Relaxed structures: Im-3m Ta(110) on P-1 Ca2V2O7(001)

12 cells of Ta(110) on 2 of Ca2V2O7(001), with [1-10] along [1-10]; the film is strained by +3.3% and −4.1% in the plane and +0.2% along its normal. The learned potential PET-MAD placed the film on the substrate, for up to three pairs of terminations. DFT then relaxed up to 6 Å on each side of the interface, with the rest of the substrate held and the rest of the film rigid, and the same atoms of each slab alone.

The interface (Ca24O84Ta60V24), relaxed in r2SCAN+rVV10:
192
Lattice="-5.8107 6.8643 0 -7.4866 -6.8643 0 0 0 43.2" pbc="T T F"
O -11.96 0.09 6.783
O -5.311 0.09 6.783
O -9.556 -1.366 7.465
O -2.907 -1.366 7.465
V -10.926 -0.208 7.97
V -4.278 -0.208 7.97
O -7.473 -3.318 8.224
O -6.635 3.547 8.224
O -10.235 1.297 8.533
O -3.586 1.297 8.533
V -8.599 -2.151 8.701
V -7.761 4.713 8.701
Ca -5.304 -3.464 8.962
Ca -4.466 3.4 8.962
O -11.756 -1.103 9.169
O -5.108 -1.103 9.169
Ca -8.079 1.491 9.277
Ca -1.43 1.491 9.277
O -9.685 -3.141 9.604
O -8.847 3.724 9.604
O -7.944 -0.941 9.693
O -1.296 -0.941 9.693
O -7.07 -5.336 10.751
O -6.232 1.528 10.751
O -5.54 -3.123 11.275
Ca -6.15 -0.823 11.267
O -4.702 3.742 11.275
Ca -5.312 6.041 11.267
O -9.16 1.696 11.374
O -2.511 1.696 11.374
O -10.566 -0.656 11.807
O -3.917 -0.656 11.807
Ca -9.816 -2.834 11.883
Ca -3.167 -2.834 11.883
V -6.488 -4.357 12.012
V -5.65 2.507 12.012
V -9.634 0.553 12.475
V -2.985 0.553 12.475
O -8.104 -0.47 12.619
O -1.455 -0.47 12.619
O -7.788 -3.621 12.814
O -6.95 3.243 12.814
O -11.319 1.535 13.071
O -4.67 1.535 13.071
O -6.04 -1.208 13.844
O -5.202 5.656 13.844
O -10.409 -2.916 14.1
O -3.76 -2.916 14.1
O -9.238 0.822 14.278
O -2.589 0.822 14.278
V -7.702 -0.212 14.428
V -1.053 -0.212 14.428
V -5.044 -2.149 14.917
V -4.206 4.715 14.917
O -7.621 -5.845 15.114
Ca -8.399 -3.676 15.113
O -6.783 1.019 15.114
Ca -7.561 3.188 15.113
O -8.191 -1.357 15.527
O -1.543 -1.357 15.527
Ca -11.176 1.222 15.528
Ca -4.528 1.222 15.528
O -6.001 -3.353 15.713
O -5.163 3.511 15.713
O -11.068 -1.122 16.112
O -4.42 -1.122 16.112
O -9.37 1.34 17.082
O -2.721 1.34 17.082
O -8.626 -3.293 17.482
O -7.788 3.571 17.482
O -6.436 -5.29 17.668
Ca -9.262 -1.004 17.667
Ca -2.613 -1.004 17.667
O -5.598 1.575 17.668
Ca -6.228 -2.97 18.082
O -7.006 -0.801 18.081
Ca -5.39 3.894 18.082
O -6.168 6.063 18.081
V -8.745 2.367 18.278
V -2.096 2.367 18.278
V -12.736 0.43 18.766
V -6.087 0.43 18.766
O -11.2 -0.605 18.917
O -4.551 -0.605 18.917
O -4.218 -3.73 19.095
O -3.38 3.134 19.095
O -8.587 -5.439 19.351
O -7.749 1.426 19.351
O -9.119 -1.317 20.124
O -2.47 -1.317 20.124
O -6.834 -2.97 20.379
O -5.956 3.923 20.367
O -12.417 0.563 20.597
O -5.682 0.679 20.583
V -10.821 -0.349 20.704
V -4.121 -0.302 20.717
V -8.142 -2.272 21.198
O -9.933 0.968 21.172
V -7.297 4.574 21.168
Ca -4.84 -3.74 21.345
O -3.216 0.961 21.346
Ca -4.004 3.105 21.378
Ca -7.707 1.018 21.663
O -8.302 3.306 21.72
O -9.066 -3.54 21.932
O -11.158 -1.47 21.929
O -4.543 -1.399 21.913
Ca -0.97 1.017 21.851
O -7.538 -1.271 22.449
O -6.787 5.414 22.583
O -6.33 1.803 23.381
O -6.533 -5.752 23.457
O -9.017 1.329 23.603
O -4.926 -3.383 23.676
O -4.158 3.433 23.848
Ca -5.707 -1.152 23.911
Ca -12.248 -1.113 23.927
O -1.962 1.17 23.924
Ca -8.333 3.473 23.998
Ca -9.307 -3.413 24.23
V -5.769 -4.637 24.54
V -5.253 2.319 24.597
O -7.171 -3.61 25.048
V -8.932 0.395 24.988
O -4.428 0.683 24.995
O -9.513 -1.301 25.078
V -2.584 0.091 25.077
O -3.217 -1.71 25.366
O -7.176 0.043 25.504
O -6.476 3.406 25.617
O -10.822 0.718 25.688
O -0.826 -0.57 25.836
Ta -6.981 -3.917 27.016
Ta -7.296 1.701 27.001
Ta -4.39 -1.92 27.079
Ta -4.495 1.034 27.05
Ta -10.065 2.068 27.14
Ta -7.466 4.654 27.07
Ta -7.115 -1.165 27.181
Ta -9.957 -0.911 27.16
Ta -12.527 -0.063 27.151
Ta -4.853 3.856 27.194
Ta -9.699 -3.597 27.448
Ta -1.838 0.643 27.392
Ta -5.864 -0.081 29.425
Ta -8.552 0.489 29.435
Ta -6.103 2.793 29.434
Ta -8.77 3.338 29.427
Ta -5.636 -2.954 29.46
Ta -8.356 -2.364 29.526
Ta -11.09 -1.808 29.528
Ta -3.191 -0.687 29.48
Ta -11.234 1.049 29.472
Ta -6.276 5.632 29.487
Ta -8.094 -5.188 29.564
Ta -3.415 2.192 29.581
Ta -6.906 -4.095 31.8
Ta -9.606 -3.523 31.8
Ta -4.41 -1.807 31.8
Ta -7.111 -1.235 31.8
Ta -9.811 -0.663 31.8
Ta -12.512 -0.091 31.8
Ta -1.915 0.481 31.8
Ta -4.615 1.053 31.8
Ta -7.316 1.625 31.8
Ta -10.016 2.197 31.8
Ta -4.82 3.913 31.8
Ta -7.521 4.485 31.8
Ta -8.153 -5.238 34.164
Ta -5.658 -2.95 34.164
Ta -8.358 -2.378 34.164
Ta -11.059 -1.806 34.164
Ta -3.162 -0.662 34.164
Ta -5.863 -0.09 34.164
Ta -8.563 0.482 34.164
Ta -11.264 1.054 34.164
Ta -3.367 2.198 34.164
Ta -6.068 2.77 34.164
Ta -8.768 3.342 34.164
Ta -6.273 5.63 34.164
Ta -6.904 -4.097 36.368
Ta -9.604 -3.525 36.368
Ta -4.408 -1.809 36.368
Ta -7.109 -1.237 36.368
Ta -9.809 -0.665 36.368
Ta -12.51 -0.093 36.368
Ta -1.913 0.479 36.368
Ta -4.613 1.051 36.368
Ta -7.314 1.623 36.368
Ta -10.014 2.195 36.368
Ta -4.818 3.912 36.368
Ta -7.519 4.484 36.368

The strained slab of Im-3m Ta(110) alone (Ta60), relaxed in r2SCAN+rVV10:
60
Lattice="-5.8107 6.8643 0 -7.4866 -6.8643 0 0 0 22.4" pbc="T T F"
Ta -6.687 -3.999 6.655
Ta -9.388 -3.427 6.655
Ta -4.192 -1.711 6.655
Ta -6.892 -1.139 6.655
Ta -9.593 -0.567 6.655
Ta -12.293 0.005 6.655
Ta -1.696 0.577 6.655
Ta -4.397 1.149 6.655
Ta -7.097 1.721 6.655
Ta -9.797 2.293 6.655
Ta -4.602 4.009 6.655
Ta -7.302 4.581 6.655
Ta -7.935 -5.143 8.882
Ta -5.44 -2.855 8.882
Ta -8.14 -2.283 8.882
Ta -10.841 -1.711 8.882
Ta -2.944 -0.567 8.882
Ta -5.645 0.005 8.882
Ta -8.345 0.577 8.882
Ta -11.045 1.149 8.882
Ta -3.149 2.293 8.882
Ta -5.849 2.865 8.882
Ta -8.55 3.437 8.882
Ta -6.054 5.725 8.882
Ta -6.687 -3.999 11.201
Ta -9.388 -3.427 11.201
Ta -4.192 -1.711 11.201
Ta -6.892 -1.139 11.201
Ta -9.593 -0.567 11.201
Ta -12.293 0.005 11.201
Ta -1.696 0.577 11.201
Ta -4.397 1.149 11.201
Ta -7.097 1.721 11.201
Ta -9.798 2.293 11.201
Ta -4.602 4.01 11.201
Ta -7.302 4.582 11.201
Ta -7.935 -5.142 13.565
Ta -5.439 -2.854 13.565
Ta -8.14 -2.282 13.565
Ta -10.84 -1.71 13.565
Ta -2.944 -0.566 13.565
Ta -5.644 0.006 13.565
Ta -8.345 0.578 13.565
Ta -11.045 1.15 13.565
Ta -3.149 2.294 13.565
Ta -5.849 2.866 13.565
Ta -8.55 3.438 13.565
Ta -6.054 5.727 13.565
Ta -6.686 -4 15.769
Ta -9.386 -3.428 15.769
Ta -4.19 -1.712 15.769
Ta -6.89 -1.14 15.769
Ta -9.591 -0.568 15.769
Ta -12.291 0.004 15.769
Ta -1.695 0.576 15.769
Ta -4.395 1.148 15.769
Ta -7.095 1.72 15.769
Ta -9.796 2.292 15.769
Ta -4.6 4.008 15.769
Ta -7.3 4.58 15.769

The interface (Ca24O84Ta60V24), relaxed in r2SCAN+rVV10:
192
Lattice="-5.8107 6.8643 0 -7.4866 -6.8643 0 0 0 43.2" pbc="T T F"
O -9.728 1.613 7.193
O -3.079 1.612 7.193
O -6.967 -5.046 7.721
O -6.13 1.818 7.721
O -9.128 -2.9 7.803
O -8.29 3.964 7.803
Ca -9.603 -0.601 8.031
O -7.346 -0.619 7.97
Ca -2.954 -0.601 8.031
O -0.697 -0.619 7.97
Ca -6.82 -2.84 8.372
V -9.213 2.631 8.388
V -2.564 2.631 8.388
Ca -5.982 4.024 8.372
V -7.412 -6.197 8.775
V -6.574 0.667 8.775
O -11.643 -0.338 9.005
O -4.994 -0.338 9.005
O -4.764 -3.603 9.229
O -3.926 3.261 9.229
O -8.23 1.524 9.403
O -1.582 1.524 9.403
O -9.583 -1.09 10.296
O -2.934 -1.09 10.296
O -6.997 -5.925 10.636
O -7.34 -2.836 10.576
O -6.159 0.939 10.636
O -6.502 4.028 10.576
V -11.323 -0.07 10.832
V -4.674 -0.07 10.832
V -8.626 -2.046 11.362
V -7.788 4.818 11.362
Ca -5.306 -3.579 11.524
O -10.358 1.102 11.542
O -3.709 1.102 11.542
Ca -4.468 3.286 11.524
O -11.794 -1.241 11.902
O -5.146 -1.241 11.902
Ca -8.092 1.322 11.9
Ca -1.443 1.322 11.9
O -9.59 -3.248 12.138
O -8.752 3.616 12.138
O -7.99 -1.013 12.529
O -1.341 -1.013 12.529
O -7.129 -5.415 13.499
O -6.291 1.449 13.499
O -5.547 -3.184 13.898
O -4.709 3.68 13.898
Ca -6.183 -0.895 14.083
O -9.168 1.684 14.085
O -2.519 1.684 14.085
Ca -5.345 5.969 14.083
Ca -9.798 -2.861 14.498
Ca -3.149 -2.861 14.498
O -10.576 -0.692 14.498
O -3.928 -0.692 14.498
V -6.504 -4.388 14.694
V -5.667 2.476 14.694
V -9.658 0.539 15.183
V -3.009 0.539 15.183
O -8.121 -0.496 15.334
O -1.473 -0.496 15.334
O -7.788 -3.621 15.511
O -6.95 3.243 15.511
O -11.319 1.535 15.768
O -4.67 1.535 15.768
O -6.04 -1.208 16.541
O -5.202 5.656 16.541
O -10.409 -2.916 16.797
O -3.76 -2.916 16.797
O -9.238 0.822 16.975
O -2.589 0.822 16.975
V -7.702 -0.212 17.125
V -1.053 -0.212 17.125
V -5.044 -2.149 17.614
V -4.206 4.715 17.614
O -7.621 -5.845 17.811
Ca -8.399 -3.676 17.81
O -6.783 1.019 17.811
Ca -7.561 3.188 17.81
O -8.191 -1.357 18.223
O -1.543 -1.357 18.223
Ca -11.176 1.222 18.225
Ca -4.528 1.222 18.225
O -6.001 -3.353 18.41
O -5.163 3.511 18.41
O -11.068 -1.122 18.809
O -4.42 -1.122 18.809
O -9.37 1.34 19.779
O -2.721 1.34 19.779
O -8.659 -3.235 20.131
O -7.804 3.601 20.17
O -6.303 -5.378 20.407
Ca -9.225 -0.965 20.37
Ca -2.569 -0.966 20.366
O -5.456 1.434 20.462
Ca -6.322 -3.042 20.765
Ca -5.438 3.835 20.782
V -8.757 2.383 20.947
V -2.118 2.411 20.919
O -7.02 -0.889 21.02
O -6.148 5.998 20.983
V -12.533 0.316 21.517
V -5.901 0.274 21.564
O -4.261 -3.766 21.783
O -4.485 -0.834 21.79
O -11.085 -0.718 21.772
O -3.422 3.09 21.794
O -8.559 -5.385 21.873
O -7.735 1.456 21.965
O -5.963 3.881 23.131
O -7.123 -3.084 23.291
O -9.168 -1.237 23.315
O -2.434 -1.186 23.279
O -12.254 0.776 23.292
O -5.567 0.645 23.409
V -4.161 -0.629 23.643
V -10.783 -0.451 23.662
Ca -5.104 -3.902 23.879
Ca -1.207 0.837 23.931
Ca -4.277 2.655 23.881
Ca -7.852 0.837 24.063
V -7.171 4.493 24.163
V -8.362 -2.587 24.331
O -9.58 -3.974 24.558
O -10.101 0.981 24.678
O -8.243 3.125 24.652
O -4.698 -1.705 25.108
O -11.178 -1.458 25.103
O -6.446 5.957 25.141
O -3.209 0.511 25.304
O -8.089 -1.069 25.596
Ta -2.252 2.287 26.548
Ta -7.707 3.237 26.644
Ta -4.677 -0.059 26.728
Ta -10.147 1.165 26.668
Ta -5.146 5.483 26.664
Ta -4.523 -2.863 26.824
Ta -2.009 -0.647 26.777
Ta -7.21 -2.46 26.902
Ta -9.88 -1.721 26.863
Ta -7.047 -5.22 26.978
Ta -7.462 0.42 27.05
Ta -5.019 2.736 27.06
Ta -5.778 -4.104 29.147
Ta -8.501 -3.565 29.133
Ta -3.281 -1.804 29.132
Ta -5.951 -1.242 29.136
Ta -11.409 -0.109 29.067
Ta -0.786 0.459 29.098
Ta -3.461 1.042 29.085
Ta -8.898 2.22 29.129
Ta -3.687 3.931 29.121
Ta -6.411 4.481 29.095
Ta -8.697 -0.663 29.201
Ta -6.195 1.625 29.185
Ta -7.032 -5.242 31.452
Ta -4.536 -2.954 31.452
Ta -7.237 -2.382 31.452
Ta -9.937 -1.81 31.452
Ta -2.041 -0.666 31.452
Ta -4.741 -0.094 31.452
Ta -7.442 0.478 31.452
Ta -10.142 1.05 31.452
Ta -2.246 2.194 31.452
Ta -4.946 2.766 31.452
Ta -7.646 3.338 31.452
Ta -5.151 5.626 31.452
Ta -5.784 -4.097 33.816
Ta -8.484 -3.525 33.816
Ta -3.288 -1.809 33.816
Ta -5.989 -1.237 33.816
Ta -8.689 -0.665 33.816
Ta -11.389 -0.093 33.816
Ta -0.793 0.479 33.816
Ta -3.493 1.051 33.816
Ta -6.194 1.623 33.816
Ta -8.894 2.195 33.816
Ta -3.698 3.911 33.816
Ta -6.398 4.483 33.816
Ta -7.03 -5.244 36.02
Ta -4.534 -2.956 36.02
Ta -7.235 -2.384 36.02
Ta -9.935 -1.812 36.02
Ta -2.039 -0.668 36.02
Ta -4.739 -0.096 36.02
Ta -7.44 0.476 36.02
Ta -10.14 1.048 36.02
Ta -2.244 2.192 36.02
Ta -4.944 2.764 36.02
Ta -7.645 3.337 36.02
Ta -5.149 5.625 36.02
